Relaxed surfaces of NC21 (P-1)

Miller indices refer to the conventional cell with roughly a = 8.8 Å, b = 13.0 Å, c = 6.1 Å, alpha = 117.1°, beta = 43.7°, gamma = 93.0°. A slab's termination, or an adsorbate's site, needn't be the most stable one. Unless it was free, the lattice is the bulk crystal's, which may come from another functional.

A (001) slab (168 C and 8 N atoms), relaxed in r2SCAN+rVV10:
176
Lattice="8.8274 0 0 -0.6871 12.936 0 0 0 23.0245" pbc="T T F"
C 1.877 0.112 6.509
C 0.504 0.481 6.511
C 4.246 0.691 6.508
C 2.886 1.081 6.512
C 6.615 1.27 6.51
C 5.269 1.664 6.509
C 0.182 1.868 6.511
C 7.644 2.258 6.507
N 2.549 2.451 6.517
C 1.194 2.836 6.512
C 4.909 3.038 6.506
C 3.557 3.425 6.51
C 7.294 3.621 6.502
C 5.927 4.02 6.501
C 0.854 4.206 6.504
C 8.318 4.597 6.5
C 3.22 4.793 6.503
C 1.861 5.199 6.502
C 5.598 5.389 6.498
C 4.244 5.777 6.498
C 7.982 5.977 6.497
C 6.621 6.375 6.495
C 1.526 6.561 6.498
C 0.164 6.959 6.498
C 3.903 7.158 6.495
C 2.549 7.546 6.497
C 6.285 7.737 6.495
C 4.926 8.144 6.495
C -0.171 8.339 6.498
C 7.293 8.73 6.497
C 2.22 8.916 6.498
C 0.853 9.315 6.499
C 4.59 9.51 6.498
C 3.238 9.898 6.498
C 6.952 10.1 6.501
N 5.597 10.485 6.5
C 0.503 10.678 6.502
C 7.966 11.068 6.504
C 2.878 11.273 6.502
C 1.532 11.667 6.503
C 5.261 11.854 6.508
C 3.9 12.245 6.505
C 7.643 12.454 6.511
C 6.27 12.823 6.512
C 2.991 1.19 9.849
C 1.625 1.589 9.849
C 4.015 2.166 9.847
C 1.295 2.958 9.845
C -0.059 3.346 9.846
C 3.68 3.546 9.843
C 2.318 3.943 9.842
C 6.051 4.13 9.846
C 4.689 4.528 9.844
C 8.428 4.727 9.842
C 7.074 5.115 9.843
C 1.983 5.306 9.838
C 0.623 5.712 9.837
C 4.354 5.908 9.842
C 2.99 6.299 9.838
C 6.744 6.485 9.841
C 5.377 6.883 9.841
C 0.287 7.079 9.834
C 7.763 7.467 9.837
C 2.649 7.669 9.836
N 1.294 8.053 9.829
C 5.028 8.247 9.84
C 3.662 8.637 9.84
C 7.403 8.841 9.84
C 6.056 9.235 9.84
C 0.958 9.423 9.842
C -0.403 9.813 9.844
C 3.34 10.023 9.847
C 1.967 10.392 9.85
C 5.715 10.617 9.845
C 4.342 10.986 9.847
N 7.075 0.02 9.864
C 5.719 0.405 9.856
C 0.606 0.607 9.854
C 8.082 0.994 9.857
C 5.379 1.774 9.851
C 7.745 2.361 9.852
C 6.386 2.767 9.85
C 8.084 11.196 9.85
C 6.724 11.586 9.851
C 1.625 11.774 9.854
C 0.279 12.168 9.853
C 4.019 12.373 9.853
C 2.654 12.762 9.852
C 2.087 0.333 13.187
C 5.823 0.523 13.182
C 4.469 0.912 13.183
C 8.208 1.111 13.18
C 6.846 1.509 13.179
C 1.751 1.695 13.183
C 0.39 2.093 13.181
C 4.128 2.292 13.178
C 2.774 2.681 13.179
C 6.511 2.871 13.174
C 5.152 3.277 13.173
C 0.055 3.473 13.178
C 7.518 3.865 13.173
C 2.445 4.05 13.176
C 1.078 4.449 13.176
C 4.815 4.644 13.168
C 3.463 5.032 13.17
C 7.177 5.234 13.169
N 5.822 5.618 13.161
C 0.728 5.812 13.172
C 8.191 6.202 13.171
C 3.103 6.406 13.171
C 1.757 6.801 13.171
C 5.486 6.988 13.173
C 4.125 7.379 13.174
C 7.868 7.588 13.177
C 6.495 7.957 13.18
C 1.415 8.183 13.175
C 0.042 8.552 13.177
C 3.785 8.761 13.181
C 2.424 9.151 13.182
C 6.153 9.339 13.184
C 4.807 9.734 13.184
C -0.28 9.938 13.185
C 7.182 10.328 13.184
N 2.088 10.521 13.196
C 0.733 10.906 13.189
C 4.447 11.108 13.187
C 3.095 11.496 13.191
C 6.832 11.691 13.183
C 5.466 12.09 13.183
C 0.392 12.275 13.187
C 7.856 12.667 13.183
C 2.759 12.862 13.187
C 7.299 0.25 16.527
C 2.208 0.44 16.522
C 0.849 0.846 16.522
C 4.579 1.041 16.525
C 3.216 1.433 16.52
C 6.97 1.618 16.524
C 5.603 2.017 16.523
C 0.513 2.213 16.515
C 7.988 2.601 16.519
C 2.876 2.803 16.513
N 1.52 3.188 16.507
C 5.253 3.38 16.517
C 3.888 3.771 16.514
C 7.628 3.975 16.516
C 6.282 4.369 16.515
C 1.184 4.558 16.512
C -0.177 4.947 16.516
C 3.565 5.157 16.514
C 2.193 5.526 16.516
C 5.94 5.751 16.513
C 4.567 6.12 16.514
C 8.31 6.33 16.519
C 6.949 6.72 16.517
C 1.85 6.908 16.521
C 0.504 7.302 16.522
C 4.244 7.507 16.52
C 2.879 7.896 16.523
N 6.612 8.09 16.525
C 5.257 8.475 16.523
C 0.144 8.677 16.527
C 7.62 9.064 16.527
C 2.53 9.26 16.525
C 1.163 9.659 16.527
C 4.917 9.844 16.527
C 3.553 10.236 16.527
C 7.284 10.431 16.529
C 5.924 10.838 16.529
C 0.833 11.028 16.528
C -0.521 11.416 16.529
C 3.218 11.616 16.527
C 1.857 12.014 16.527
C 5.589 12.2 16.529
C 4.228 12.598 16.528
C 7.966 12.797 16.527
